Relaxed point defects in C4Al4Si (Pnnm)

Each is one defect in a periodic cell, named by the atoms that it adds and removes. Nearby atoms may have rearranged, and its site needn't be the most stable one. Unless it was free, the lattice is the bulk crystal's, which may come from another functional.

One interstitial C atom (Al64C65Si16, charge -2), loosely relaxed in r2SCAN:
145
Lattice="-5.6887 0 6.5292 -5.6887 0 -6.5292 0 -21.6472 0" pbc="T T T"
Al -6.624 -20.68 -4.895
C -6.571 -18.773 -4.9
Al -6.637 -16.013 -4.926
Al -6.673 -11.956 -4.867
Al -4.708 -9.696 -4.875
Al -4.739 -5.638 -4.924
C -4.807 -2.879 -4.9
Al -4.753 -0.971 -4.895
C -6.753 -13.897 -4.839
C -4.626 -7.754 -4.841
Al -3.789 -20.617 -3.265
C -3.866 -18.686 -3.272
Si -5.702 -18.229 -3.292
Al -3.804 -16.434 -3.267
C -5.7 -16.339 -3.277
C -3.737 -13.73 -3.273
Al -3.811 -11.787 -3.297
C -5.688 -10.823 -3.271
Al -7.567 -9.861 -3.3
C -7.641 -7.92 -3.274
C -5.676 -5.312 -3.277
Al -7.572 -5.217 -3.267
Si -5.671 -3.422 -3.288
C -7.509 -2.964 -3.272
Al -7.585 -1.032 -3.266
C -5.688 0 -3.257
Al -5.669 -14.264 -3.236
Al -5.71 -7.39 -3.239
Si -8.49 -14.286 -1.669
Si -2.883 -7.364 -1.671
C -2.849 -21.638 -1.638
Al -6.637 -20.666 -1.638
C -6.582 -18.732 -1.631
Al -2.809 -18.256 -1.633
Al -8.556 -18.247 -1.582
C -8.538 -16.186 -1.641
Al -6.646 -16.237 -1.638
C -2.863 -16.192 -1.635
Si -2.879 -14.293 -1.648
C -6.697 -13.771 -1.631
Al -6.636 -11.828 -1.63
C -8.539 -10.832 -1.626
C -2.841 -10.815 -1.627
Al -4.744 -9.816 -1.629
C -4.68 -7.871 -1.63
Si -8.497 -7.353 -1.649
C -8.513 -5.455 -1.635
C -2.84 -5.463 -1.641
Al -4.733 -5.442 -1.638
Al -8.567 -3.392 -1.633
Al -2.826 -3.404 -1.58
C -4.796 -2.912 -1.631
Al -4.74 -0.98 -1.637
C -8.527 -0.011 -1.64
Al -9.493 -20.664 -0.001
Al -3.801 -20.629 0
C -9.567 -18.772 0
C -3.862 -18.702 0
Si -11.352 -18.211 0
Si -5.683 -18.235 0.002
Al -3.799 -16.389 -0.001
C -0.007 -16.352 -0.001
C -5.695 -16.332 -0.001
Al -9.523 -16.036 0
Al -5.685 -14.241 -0.004
C -9.356 -13.875 0
Al -0.02 -13.918 0.001
C -3.731 -13.744 -0.002
Al -9.453 -11.926 0
Al -3.742 -11.799 -0.001
C -0.007 -11.619 0.005
C -5.689 -10.824 0
C -11.371 -10.032 -0.006
Al -7.636 -9.849 0
Al -1.923 -9.721 -0.001
C -7.647 -7.904 -0.001
C -2.024 -7.772 0
Al -11.359 -7.721 -0.002
Al -5.693 -7.408 0.003
Al -1.855 -5.611 -0.001
C -11.37 -5.3 0
Al -7.577 -5.258 -0.001
C -5.681 -5.318 -0.001
Si -5.694 -3.414 -0.003
Si -0.025 -3.439 -0.001
C -7.515 -2.947 -0.001
C -1.809 -2.877 -0.001
Al -7.576 -1.019 -0.001
Al -1.883 -0.985 0.001
C -5.689 -0.001 0
C -2.851 -21.639 1.639
Al -6.638 -20.668 1.637
C -6.581 -18.737 1.63
Al -2.809 -18.256 1.632
Al -8.552 -18.245 1.579
C -8.537 -16.185 1.64
Al -6.644 -16.208 1.637
C -2.863 -16.193 1.634
Si -2.882 -14.295 1.646
C -6.697 -13.777 1.63
Al -6.634 -11.833 1.628
C -8.537 -10.832 1.625
C -2.839 -10.816 1.625
Al -4.742 -9.82 1.63
C -4.68 -7.878 1.63
Si -8.498 -7.355 1.646
C -8.513 -5.456 1.634
C -2.839 -5.463 1.64
Al -4.732 -5.413 1.637
Al -8.569 -3.392 1.632
Al -2.821 -3.402 1.58
C -4.795 -2.917 1.63
Al -4.74 -0.983 1.638
C -8.528 -0.011 1.638
Si -8.494 -14.285 1.67
Si -2.888 -7.363 1.671
Al -5.665 -14.259 3.238
Al -5.708 -7.386 3.235
Al -3.793 -20.617 3.265
C -3.869 -18.686 3.27
Si -5.707 -18.227 3.288
Al -3.805 -16.431 3.266
C -5.701 -16.337 3.276
C -3.734 -13.73 3.274
Al -3.81 -11.788 3.298
C -5.688 -10.827 3.27
Al -7.567 -9.862 3.296
C -7.64 -7.919 3.272
C -5.677 -5.31 3.276
Al -7.573 -5.215 3.266
Si -5.675 -3.42 3.29
C -7.511 -2.962 3.271
Al -7.589 -1.032 3.265
C -5.69 -0.002 3.257
C -6.75 -13.893 4.839
C -4.626 -7.751 4.839
Al -6.624 -20.679 4.895
C -6.571 -18.771 4.899
Al -6.637 -16.009 4.925
Al -6.671 -11.951 4.871
Al -4.705 -9.692 4.867
Al -4.739 -5.635 4.923
C -4.806 -2.878 4.898
Al -4.753 -0.97 4.894
C -5.688 -0.001 6.529

One interstitial C atom (Al64C65Si16, charge -4), loosely relaxed in r2SCAN:
145
Lattice="-5.6887 0 6.5292 -5.6887 0 -6.5292 0 -21.6472 0" pbc="T T T"
C -6.646 -18.759 -4.952
Al -6.611 -20.689 -4.915
Al -6.69 -16.043 -4.909
C -6.741 -13.784 -4.895
Al -6.655 -11.865 -4.889
Al -4.742 -9.796 -4.9
C -4.666 -7.854 -4.903
Al -4.729 -5.445 -4.905
C -4.813 -2.931 -4.911
Al -4.743 -0.96 -4.944
Si -5.609 -18.205 -3.496
C -3.801 -18.714 -3.39
C -5.645 -16.276 -3.355
Al -3.805 -20.653 -3.308
Al -3.749 -16.426 -3.333
C -3.727 -13.723 -3.279
Al -3.786 -11.811 -3.278
C -5.691 -10.785 -3.273
Al -7.598 -9.837 -3.27
C -7.65 -7.903 -3.268
Al -5.702 -7.4 -3.278
C -5.684 -5.328 -3.27
Al -7.58 -5.231 -3.266
Si -5.687 -3.415 -3.272
C -7.503 -2.96 -3.272
C -5.682 -0.026 -3.295
Al -5.679 -14.258 -3.231
Al -7.557 -0.979 -3.246
C -6.4 -18.603 -1.96
Al -2.876 -18.313 -1.679
Al -6.589 -16.546 -1.701
C -4.804 -2.908 -1.651
Al -4.765 -0.943 -1.658
C -8.55 -0.126 -1.664
C -8.479 -16.173 -1.59
C -2.899 -16.179 -1.632
Si -8.475 -14.296 -1.61
Si -2.906 -14.271 -1.625
C -6.702 -13.709 -1.63
Al -6.638 -11.819 -1.624
C -8.543 -10.776 -1.632
C -2.856 -10.801 -1.636
Al -4.733 -9.783 -1.638
C -4.666 -7.84 -1.639
Si -8.531 -7.369 -1.633
Si -2.84 -7.373 -1.637
C -8.522 -5.471 -1.634
Al -4.73 -5.491 -1.64
C -2.834 -5.476 -1.639
Al -2.864 -3.355 -1.645
Al -8.549 -3.339 -1.638
C -2.845 -0.023 -1.646
Al -6.69 -20.491 -1.496
Al -8.413 -18.409 -1.483
Al -3.809 -20.666 -0.003
Al -9.177 -20.463 0.002
C -7.471 -19.515 0.004
C -3.922 -18.735 0.001
C -9.82 -18.598 0.001
Si -5.867 -18.404 0.006
Si -0.173 -18.181 0.001
Al -9.522 -16.52 0
Al -3.859 -16.544 0.001
C -5.739 -16.382 0.001
C -0.058 -16.266 0.001
Al -5.752 -14.339 0
Al -11.348 -14.228 0.001
C -9.404 -13.708 0.001
C -3.779 -13.73 0.001
Al -9.465 -11.8 -0.002
Al -3.819 -11.812 -0.001
C -5.687 -10.758 -0.002
C -0.009 -10.807 -0.002
Al -1.909 -9.854 -0.002
Al -7.599 -9.827 -0.001
C -7.648 -7.897 -0.003
C -1.963 -7.916 -0.004
Al -5.703 -7.401 -0.002
Al -0.018 -7.4 0.002
C -5.678 -5.319 -0.005
C -0.005 -5.331 -0.005
Al -7.576 -5.215 -0.004
Al -1.901 -5.22 -0.004
Si -5.676 -3.404 -0.007
C -7.502 -2.966 -0.004
C -1.836 -2.977 -0.004
Al -7.548 -0.996 -0.004
Al -1.904 -1.011 -0.002
C -5.618 -0.112 -0.005
C -0.058 -0.074 -0.002
Al -6.69 -20.49 1.503
Al -8.413 -18.404 1.485
C -8.481 -16.172 1.592
C -2.899 -16.179 1.635
Si -8.476 -14.296 1.61
Si -2.905 -14.271 1.628
C -6.701 -13.712 1.633
Al -6.638 -11.822 1.623
C -8.541 -10.78 1.629
C -2.855 -10.801 1.633
Al -4.733 -9.786 1.634
C -4.666 -7.844 1.631
Si -8.536 -7.368 1.626
Si -2.841 -7.373 1.628
C -8.522 -5.471 1.627
Al -4.73 -5.482 1.631
C -2.834 -5.476 1.631
Al -2.863 -3.354 1.637
Al -8.544 -3.334 1.631
C -4.805 -2.91 1.641
Al -4.766 -0.943 1.649
C -2.847 -0.023 1.64
Al -2.876 -18.314 1.679
Al -6.589 -16.539 1.704
C -8.552 -0.129 1.658
C -6.398 -18.6 1.962
Al -5.676 -14.257 3.235
Al -7.557 -0.979 3.24
Al -3.803 -20.651 3.304
Al -3.747 -16.431 3.336
C -3.727 -13.721 3.281
Al -3.786 -11.808 3.277
C -5.692 -10.784 3.272
Al -7.6 -9.839 3.265
C -7.651 -7.905 3.26
Al -5.705 -7.402 3.263
C -5.683 -5.328 3.263
Al -7.579 -5.227 3.259
Si -5.682 -3.415 3.269
C -7.501 -2.96 3.265
C -5.684 -0.02 3.286
C -3.801 -18.712 3.391
C -5.644 -16.275 3.358
Si -5.609 -18.202 3.497
Al -6.612 -20.687 4.912
Al -6.69 -16.04 4.911
C -6.743 -13.783 4.897
Al -6.654 -11.864 4.888
Al -4.743 -9.789 4.897
C -4.668 -7.843 4.896
Al -4.73 -5.482 4.897
C -4.813 -2.921 4.903
Al -4.742 -0.953 4.937
C -6.646 -18.758 4.953
Si -5.694 -3.421 6.521

One interstitial C atom (Al64C65Si16, charge +3, atomic moments summing to 0.5 μB), loosely relaxed in r2SCAN:
145
Lattice="-5.6887 0 6.5292 -5.6887 0 -6.5292 0 -21.6472 0" pbc="T T T"
Al -6.626 -20.692 -4.905
C -6.557 -18.742 -4.906
Al -6.628 -16.109 -4.887
Al -6.635 -11.812 -4.877
Al -4.746 -9.754 -4.882
C -4.671 -7.835 -4.896
Al -4.736 -5.479 -4.897
C -4.801 -2.895 -4.897
Al -4.745 -0.982 -4.895
C -6.674 -13.785 -4.838
C -5.691 -21.613 -3.259
Si -5.691 -18.251 -3.295
C -5.694 -10.816 -3.253
Al -7.604 -9.789 -3.288
C -7.648 -7.875 -3.269
Al -5.7 -7.384 -3.264
Al -7.577 -5.285 -3.267
C -5.682 -5.309 -3.263
Si -5.691 -3.416 -3.264
C -7.511 -2.938 -3.264
Al -7.582 -1.022 -3.264
Al -3.806 -20.655 -3.25
C -3.876 -18.694 -3.244
Al -3.805 -16.484 -3.227
C -5.701 -16.311 -3.236
Al -5.686 -14.265 -3.158
C -3.755 -13.717 -3.193
Al -3.791 -11.755 -3.25
Si -8.611 -14.367 -1.796
C -8.556 -16.194 -1.657
C -8.536 -21.593 -1.635
C -2.843 -21.618 -1.631
Al -6.634 -20.675 -1.639
C -6.585 -18.704 -1.634
Al -8.568 -18.366 -1.645
Al -2.797 -18.298 -1.633
Al -6.674 -16.485 -1.621
C -2.836 -16.176 -1.626
Si -2.836 -14.274 -1.608
Al -6.667 -11.681 -1.604
C -8.548 -10.774 -1.645
C -2.839 -10.819 -1.631
Al -4.718 -9.745 -1.627
C -4.661 -7.828 -1.633
Si -8.542 -7.352 -1.644
Si -2.839 -7.355 -1.626
C -8.529 -5.46 -1.637
Al -4.73 -5.491 -1.632
C -2.834 -5.461 -1.63
Al -8.539 -3.39 -1.626
Al -2.859 -3.384 -1.638
C -4.807 -2.894 -1.632
Al -4.756 -0.981 -1.629
C -6.871 -13.661 -1.393
C -11.375 -21.63 -0.001
C -5.69 -21.592 -0.001
Al -9.508 -20.651 0
Al -3.779 -20.656 -0.001
C -9.57 -18.683 -0.001
C -3.841 -18.699 -0.001
Si -5.647 -18.293 -0.001
Si -0.012 -18.22 -0.001
Al -9.466 -16.48 -0.001
Al -3.76 -16.495 -0.001
C -5.682 -16.358 -0.001
C -11.356 -16.276 -0.001
Al -5.535 -14.405 -0.001
Al -11.356 -14.224 -0.001
C -9.12 -13.654 -0.001
C -3.695 -13.715 -0.001
C -7.556 -13.416 -0.001
Al -3.79 -11.76 -0.001
Al -9.445 -11.68 -0.001
C -11.369 -10.849 -0.001
C -5.682 -10.774 -0.001
Al -1.898 -9.821 -0.001
Al -7.608 -9.747 -0.001
C -1.956 -7.899 -0.001
C -7.65 -7.843 -0.001
Al -5.69 -7.386 -0.001
Al -0.014 -7.385 -0.001
C -11.37 -5.309 -0.001
Al -7.577 -5.341 -0.001
C -5.682 -5.31 -0.001
Al -1.887 -5.254 -0.001
Si -11.375 -3.414 -0.001
Si -5.697 -3.418 -0.001
C -7.509 -2.925 -0.001
C -1.823 -2.948 -0.001
Al -7.582 -1.011 -0.001
Al -1.891 -1.033 -0.001
C -6.871 -13.661 1.391
C -8.535 -21.593 1.634
C -2.843 -21.618 1.63
Al -6.634 -20.675 1.638
C -6.585 -18.704 1.633
Al -8.568 -18.366 1.644
Al -2.797 -18.298 1.631
Al -6.674 -16.485 1.619
C -2.836 -16.176 1.625
Si -2.836 -14.274 1.606
Al -6.667 -11.681 1.603
C -8.548 -10.774 1.643
C -2.839 -10.819 1.63
Al -4.718 -9.745 1.626
C -4.661 -7.829 1.633
Si -8.543 -7.352 1.643
Si -2.839 -7.355 1.625
C -8.53 -5.459 1.635
Al -4.73 -5.491 1.631
C -2.834 -5.462 1.628
Al -8.538 -3.389 1.624
Al -2.859 -3.385 1.636
C -4.807 -2.894 1.63
Al -4.756 -0.981 1.628
C -8.556 -16.194 1.655
Si -8.611 -14.367 1.794
Al -3.805 -20.655 3.248
C -3.876 -18.694 3.242
Al -3.805 -16.484 3.226
C -5.701 -16.311 3.234
Al -5.686 -14.265 3.156
C -3.755 -13.717 3.191
Al -3.791 -11.755 3.248
C -5.69 -21.613 3.258
Si -5.69 -18.251 3.294
C -5.694 -10.816 3.251
Al -7.605 -9.789 3.287
C -7.649 -7.875 3.267
Al -5.7 -7.384 3.262
Al -7.577 -5.285 3.266
C -5.682 -5.309 3.261
Si -5.69 -3.415 3.262
C -7.511 -2.938 3.262
Al -7.581 -1.022 3.263
C -6.674 -13.785 4.837
Al -6.626 -20.692 4.903
C -6.557 -18.742 4.904
Al -6.628 -16.109 4.885
Al -6.635 -11.812 4.876
Al -4.746 -9.754 4.88
C -4.671 -7.835 4.895
Al -4.736 -5.479 4.895
C -4.801 -2.895 4.895
Al -4.745 -0.983 4.894

One interstitial C atom (Al64C65Si16, charge -1, atomic moments summing to 0.5 μB), loosely relaxed in r2SCAN:
145
Lattice="-5.6887 0 6.5292 -5.6887 0 -6.5292 0 -21.6472 0" pbc="T T T"
Al -6.627 -20.678 -4.899
C -6.583 -18.764 -4.902
Al -6.663 -16.045 -4.91
Al -4.714 -5.601 -4.908
C -4.795 -2.887 -4.902
Al -4.75 -0.973 -4.899
C -6.765 -13.905 -4.844
Al -6.662 -11.976 -4.825
Al -4.716 -9.673 -4.827
C -4.612 -7.745 -4.845
Al -3.793 -20.623 -3.267
C -3.88 -18.691 -3.272
Si -5.713 -18.233 -3.29
Al -3.82 -16.44 -3.267
C -5.714 -16.341 -3.272
C -3.752 -13.731 -3.272
Al -3.809 -11.792 -3.293
C -5.688 -10.823 -3.266
Al -7.569 -9.856 -3.294
C -7.627 -7.917 -3.272
C -5.663 -5.308 -3.271
Al -7.557 -5.211 -3.266
Si -5.663 -3.416 -3.286
C -7.497 -2.958 -3.271
Al -7.582 -1.026 -3.267
C -5.688 0 -3.26
Al -5.684 -14.272 -3.23
Al -5.696 -7.379 -3.235
Si -8.509 -14.285 -1.671
Si -2.865 -7.365 -1.671
C -2.848 -21.641 -1.637
Al -6.639 -20.667 -1.637
C -6.594 -18.732 -1.632
Al -8.566 -18.256 -1.588
Al -2.827 -18.265 -1.632
Al -6.662 -16.253 -1.635
C -8.553 -16.183 -1.642
C -2.883 -16.199 -1.635
Si -2.898 -14.302 -1.646
C -6.718 -13.767 -1.631
Al -6.637 -11.829 -1.624
C -8.548 -10.823 -1.624
C -2.829 -10.824 -1.625
Al -4.739 -9.816 -1.623
C -4.66 -7.876 -1.631
Si -8.48 -7.347 -1.646
C -8.494 -5.45 -1.635
C -2.824 -5.466 -1.642
Al -4.716 -5.418 -1.635
Al -8.55 -3.384 -1.632
Al -2.815 -3.394 -1.587
C -4.784 -2.913 -1.632
Al -4.739 -0.979 -1.637
C -8.528 -0.008 -1.638
Al -9.498 -20.657 -0.001
Al -3.801 -20.634 0
C -9.58 -18.756 0
C -3.875 -18.706 0
Si -11.368 -18.208 -0.001
Si -5.694 -18.24 0.002
Al -3.817 -16.395 -0.001
C -5.712 -16.334 0
C -0.026 -16.331 -0.001
Al -9.527 -16.089 -0.001
Al -5.704 -14.248 -0.003
Al -0.043 -14.065 -0.001
C -9.394 -13.854 -0.001
C -3.747 -13.753 -0.001
Al -9.436 -11.906 -0.001
Al -3.75 -11.812 -0.001
C -0.045 -11.573 0
C -5.689 -10.824 -0.001
C -11.332 -10.083 -0.001
Al -7.627 -9.835 0
Al -1.939 -9.743 0
C -7.63 -7.894 0
C -1.983 -7.795 -0.001
Al -11.335 -7.574 0
Al -5.674 -7.4 0.002
Al -1.852 -5.556 0
C -11.351 -5.319 0
Al -7.56 -5.253 0
C -5.666 -5.314 -0.001
Si -5.683 -3.408 -0.002
Si -0.009 -3.441 -0.001
C -7.501 -2.942 -0.001
C -1.797 -2.894 -0.001
Al -7.576 -1.014 -0.001
Al -1.879 -0.993 -0.001
C -5.688 0 0
C 0.001 -0.002 -0.001
C -2.849 -21.642 1.637
Al -6.639 -20.669 1.636
C -6.593 -18.735 1.631
Al -8.563 -18.255 1.586
Al -2.827 -18.265 1.632
C -8.554 -16.183 1.641
Al -6.661 -16.232 1.634
C -2.883 -16.198 1.634
Si -2.897 -14.302 1.645
C -6.717 -13.772 1.63
Al -6.637 -11.832 1.622
C -8.547 -10.825 1.623
C -2.829 -10.825 1.624
Al -4.74 -9.819 1.622
C -4.659 -7.881 1.63
Si -8.48 -7.347 1.646
C -8.494 -5.451 1.634
C -2.824 -5.465 1.641
Al -4.715 -5.396 1.634
Al -8.55 -3.384 1.63
Al -2.812 -3.392 1.587
C -4.784 -2.916 1.631
Al -4.739 -0.981 1.636
C -8.529 -0.008 1.637
Si -8.512 -14.284 1.67
Si -2.867 -7.364 1.669
Al -5.682 -14.27 3.233
Al -5.693 -7.377 3.23
Al -3.795 -20.624 3.266
C -3.881 -18.691 3.27
Si -5.715 -18.232 3.286
Al -3.82 -16.439 3.266
C -5.714 -16.34 3.271
C -3.751 -13.733 3.271
Al -3.808 -11.793 3.293
C -5.688 -10.825 3.265
Al -7.567 -9.857 3.291
C -7.625 -7.918 3.271
C -5.663 -5.308 3.271
Al -7.557 -5.209 3.266
Si -5.665 -3.415 3.288
C -7.499 -2.958 3.271
Al -7.584 -1.026 3.267
C -5.689 -0.002 3.259
C -6.767 -13.904 4.843
Al -6.662 -11.975 4.824
Al -4.716 -9.672 4.826
C -4.612 -7.744 4.844
Al -6.628 -20.677 4.898
C -6.583 -18.763 4.901
Al -6.663 -16.046 4.908
Al -4.714 -5.601 4.908
C -4.794 -2.886 4.901
Al -4.75 -0.972 4.898

One interstitial C atom (Al64C65Si16, charge -3, atomic moments summing to 0.6 μB), loosely relaxed in r2SCAN:
145
Lattice="-5.6887 0 6.5292 -5.6887 0 -6.5292 0 -21.6472 0" pbc="T T T"
C -6.654 -18.762 -4.958
Al -6.606 -20.69 -4.92
Al -6.699 -16.031 -4.911
C -6.749 -13.789 -4.896
Al -6.657 -11.864 -4.889
Al -4.744 -9.8 -4.9
C -4.664 -7.858 -4.902
Al -4.725 -5.467 -4.903
C -4.801 -2.915 -4.907
Al -4.728 -0.949 -4.948
Si -5.645 -18.21 -3.492
C -3.835 -18.703 -3.368
Al -3.796 -20.643 -3.3
Al -3.773 -16.405 -3.321
C -5.667 -16.289 -3.35
C -3.738 -13.731 -3.282
Al -3.791 -11.812 -3.279
C -5.694 -10.795 -3.273
Al -7.601 -9.844 -3.27
C -7.647 -7.91 -3.267
Al -5.7 -7.409 -3.276
C -5.678 -5.328 -3.269
Al -7.573 -5.249 -3.265
Si -5.679 -3.415 -3.27
C -7.498 -2.954 -3.267
C -5.67 -0.012 -3.283
Al -5.69 -14.254 -3.233
Al -7.543 -0.98 -3.241
C -6.449 -18.612 -1.944
Al -2.883 -18.297 -1.674
Al -6.608 -16.513 -1.696
Al -4.742 -0.954 -1.654
C -8.501 -16.177 -1.598
C -2.906 -16.175 -1.633
Si -8.488 -14.293 -1.613
Si -2.913 -14.267 -1.628
C -6.712 -13.719 -1.632
Al -6.642 -11.822 -1.625
C -8.545 -10.787 -1.632
C -2.858 -10.813 -1.636
Al -4.735 -9.789 -1.639
C -4.664 -7.846 -1.638
Si -8.528 -7.377 -1.633
Si -2.836 -7.381 -1.634
C -8.517 -5.477 -1.634
Al -4.725 -5.507 -1.638
C -2.828 -5.482 -1.637
Al -8.543 -3.358 -1.635
Al -2.857 -3.366 -1.644
C -4.796 -2.909 -1.646
C -8.522 -0.077 -1.646
C -2.836 -0.018 -1.647
Al -6.633 -20.531 -1.509
Al -8.46 -18.344 -1.513
Al -3.788 -20.661 -0.002
Al -9.146 -20.455 0.001
C -7.393 -19.426 0.003
C -3.928 -18.729 -0.001
C -9.809 -18.612 -0.001
Si -5.839 -18.363 0
Si -0.176 -18.184 -0.001
Al -9.538 -16.479 -0.001
Al -3.861 -16.513 -0.001
C -5.745 -16.38 -0.001
C -0.07 -16.272 -0.001
Al -5.756 -14.329 -0.001
Al -11.359 -14.221 -0.001
C -9.414 -13.719 -0.001
C -3.786 -13.732 -0.001
Al -9.469 -11.804 -0.002
Al -3.823 -11.811 -0.001
C -5.691 -10.768 -0.002
C -0.011 -10.818 -0.002
Al -1.911 -9.861 -0.002
Al -7.601 -9.832 -0.001
C -7.647 -7.901 -0.002
C -1.961 -7.923 -0.002
Al -5.7 -7.411 -0.001
Al -0.017 -7.407 0.002
C -5.671 -5.326 -0.002
Al -7.569 -5.237 -0.002
Al -1.893 -5.228 -0.002
Si -11.37 -3.419 -0.006
Si -5.668 -3.414 -0.004
C -7.495 -2.969 -0.003
C -1.827 -2.981 -0.002
Al -7.537 -1.012 -0.002
Al -1.89 -1.022 -0.001
C -5.607 -0.099 -0.002
C -0.049 -0.067 -0.001
Al -6.631 -20.534 1.511
Al -8.46 -18.343 1.512
C -8.501 -16.177 1.596
C -2.906 -16.175 1.631
Si -8.488 -14.293 1.61
Si -2.912 -14.267 1.627
C -6.712 -13.721 1.63
Al -6.643 -11.823 1.622
C -8.544 -10.789 1.628
C -2.857 -10.813 1.633
Al -4.735 -9.792 1.635
C -4.663 -7.849 1.633
Si -8.533 -7.377 1.629
Si -2.837 -7.381 1.629
C -8.517 -5.477 1.629
Al -4.725 -5.498 1.633
C -2.829 -5.482 1.632
Al -8.538 -3.355 1.631
Al -2.856 -3.365 1.64
C -4.797 -2.911 1.641
Al -4.742 -0.956 1.65
C -8.523 -0.081 1.643
C -2.836 -0.018 1.644
Al -2.882 -18.297 1.671
Al -6.608 -16.511 1.694
C -6.448 -18.611 1.941
Al -5.69 -14.255 3.231
Al -7.543 -0.981 3.239
Al -3.794 -20.641 3.296
Al -3.772 -16.409 3.319
C -5.667 -16.289 3.348
C -3.738 -13.73 3.28
Al -3.792 -11.811 3.277
C -5.694 -10.794 3.271
Al -7.602 -9.844 3.266
C -7.648 -7.911 3.262
Al -5.703 -7.41 3.265
C -5.677 -5.328 3.266
Al -7.572 -5.247 3.261
Si -5.675 -3.416 3.27
C -7.497 -2.955 3.263
C -5.67 -0.01 3.278
C -3.835 -18.702 3.366
Si -5.646 -18.209 3.49
Al -6.607 -20.69 4.917
Al -6.699 -16.03 4.909
C -6.749 -13.789 4.894
Al -6.657 -11.864 4.886
Al -4.744 -9.795 4.897
C -4.665 -7.85 4.898
Al -4.725 -5.498 4.898
C -4.801 -2.906 4.902
Al -4.727 -0.944 4.944
C -6.654 -18.762 4.956
C -5.685 -5.331 6.526

One interstitial Al atom (Al65C64Si16, charge +3), loosely relaxed in r2SCAN:
145
Lattice="-5.6887 0 6.5292 -5.6887 0 -6.5292 0 -21.6472 0" pbc="T T T"
Al -6.828 -20.793 -4.901
Al -4.747 -19.47 -4.904
C -6.551 -18.801 -4.904
Al -6.635 -16.003 -4.903
C -6.73 -13.782 -4.903
Al -6.662 -11.822 -4.904
Al -4.74 -9.812 -4.903
C -4.67 -7.887 -4.905
Al -4.737 -5.574 -4.904
C -4.811 -2.917 -4.904
Al -4.754 -0.991 -4.904
C -5.692 -21.638 -3.278
C -3.904 -18.792 -3.324
C -5.705 -16.281 -3.256
Al -3.82 -16.001 -3.275
Al -5.72 -14.122 -3.263
C -3.741 -13.762 -3.266
Al -3.792 -11.798 -3.265
C -5.693 -10.864 -3.269
Al -7.594 -9.846 -3.269
C -7.65 -7.929 -3.271
Al -5.704 -7.445 -3.271
C -5.682 -5.362 -3.274
Al -7.578 -5.336 -3.272
Si -5.691 -3.47 -3.279
C -7.518 -3.001 -3.27
Al -7.609 -1.095 -3.245
Al -3.702 -20.778 -3.1
Si -5.743 -18.112 -3.128
Al -2.846 -18.207 -1.692
C -2.858 -16.149 -1.652
Si -8.535 -14.22 -1.675
C -8.519 -0.046 -1.682
Al -6.619 -20.689 -1.649
C -6.598 -18.743 -1.588
Al -8.537 -18.206 -1.588
C -8.547 -16.149 -1.626
Al -6.652 -16.003 -1.611
Si -2.847 -14.22 -1.601
C -6.721 -13.774 -1.624
Al -6.65 -11.82 -1.625
C -8.537 -10.849 -1.633
C -2.849 -10.848 -1.645
Al -4.738 -9.805 -1.641
C -4.669 -7.884 -1.641
Si -8.536 -7.408 -1.642
Si -2.849 -7.41 -1.641
Al -4.737 -5.556 -1.64
C -8.529 -5.512 -1.639
C -2.841 -5.514 -1.641
Al -8.55 -3.447 -1.633
Al -2.86 -3.449 -1.644
C -4.812 -2.954 -1.638
Al -4.779 -1.05 -1.593
C -2.829 -0.044 -1.595
Al -9.399 -20.778 -0.182
C -0.006 -21.636 0
Al -3.828 -20.639 0
C -9.593 -18.794 0.045
C -3.857 -18.682 -0.033
Si -5.688 -18.193 0.011
Al -3.796 -16.353 -0.009
C -5.69 -16.29 -0.004
Al -9.509 -15.995 -0.003
Al -5.65 -14.177 -0.007
Al -0.031 -14.117 -0.013
C -9.428 -13.763 -0.009
C -3.722 -13.716 0.001
Al -9.48 -11.798 -0.012
Al -3.787 -11.775 -0.001
C -5.692 -10.84 -0.005
Al -7.601 -9.845 -0.005
Al -1.905 -9.844 -0.009
C -7.653 -7.926 -0.007
C -1.962 -7.927 -0.01
Al -5.703 -7.447 -0.012
Al -0.014 -7.446 -0.01
C -11.37 -5.363 -0.005
Al -7.579 -5.357 -0.005
C -5.683 -5.367 -0.005
Al -1.888 -5.348 -0.008
Si -5.693 -3.481 0
Si -0.003 -3.47 0.001
C -7.513 -2.993 -0.004
C -1.827 -2.998 -0.009
Al -7.542 -1.085 -0.003
Al -1.924 -1.093 -0.033
C -5.7 -0.006 -0.008
C -8.547 -21.632 1.626
Al -6.651 -20.679 1.626
C -6.544 -18.741 1.625
Al -2.838 -18.242 1.629
Al -8.39 -18.069 1.624
C -2.836 -16.168 1.625
C -8.529 -16.109 1.625
Al -6.612 -15.991 1.626
Si -8.497 -14.183 1.629
Si -2.865 -14.246 1.623
C -6.692 -13.767 1.626
Al -6.629 -11.816 1.625
C -8.539 -10.865 1.625
C -2.845 -10.833 1.626
Al -4.736 -9.792 1.625
C -4.668 -7.873 1.625
Si -8.537 -7.412 1.625
Si -2.842 -7.409 1.626
Al -4.735 -5.585 1.625
C -8.533 -5.514 1.625
C -2.84 -5.513 1.625
Al -8.557 -3.442 1.624
Al -2.867 -3.446 1.623
C -4.811 -2.933 1.624
Al -4.767 -1.016 1.623
C -2.9 -0.028 1.627
Si -5.686 -18.193 3.24
C -3.722 -13.72 3.249
Si -5.69 -3.482 3.248
Al -3.829 -20.641 3.251
C -3.858 -18.686 3.285
C -5.691 -16.291 3.255
Al -3.796 -16.333 3.259
Al -5.653 -14.174 3.26
Al -3.786 -11.778 3.252
C -5.69 -10.842 3.256
Al -7.601 -9.847 3.256
C -7.653 -7.928 3.256
Al -5.705 -7.447 3.261
Al -7.579 -5.353 3.255
C -5.683 -5.368 3.255
C -7.512 -2.997 3.254
Al -7.539 -1.088 3.251
C -5.7 -0.011 3.258
C -6.597 -18.742 4.84
Al -4.779 -1.052 4.844
Al -6.618 -20.689 4.896
Al -6.652 -16 4.863
C -6.721 -13.773 4.877
Al -6.651 -11.818 4.877
Al -4.738 -9.805 4.891
C -4.667 -7.884 4.89
Al -4.736 -5.555 4.89
C -4.814 -2.954 4.888
Si -5.741 -18.109 6.378
C -5.704 -16.279 6.507
C -5.693 -10.863 6.521
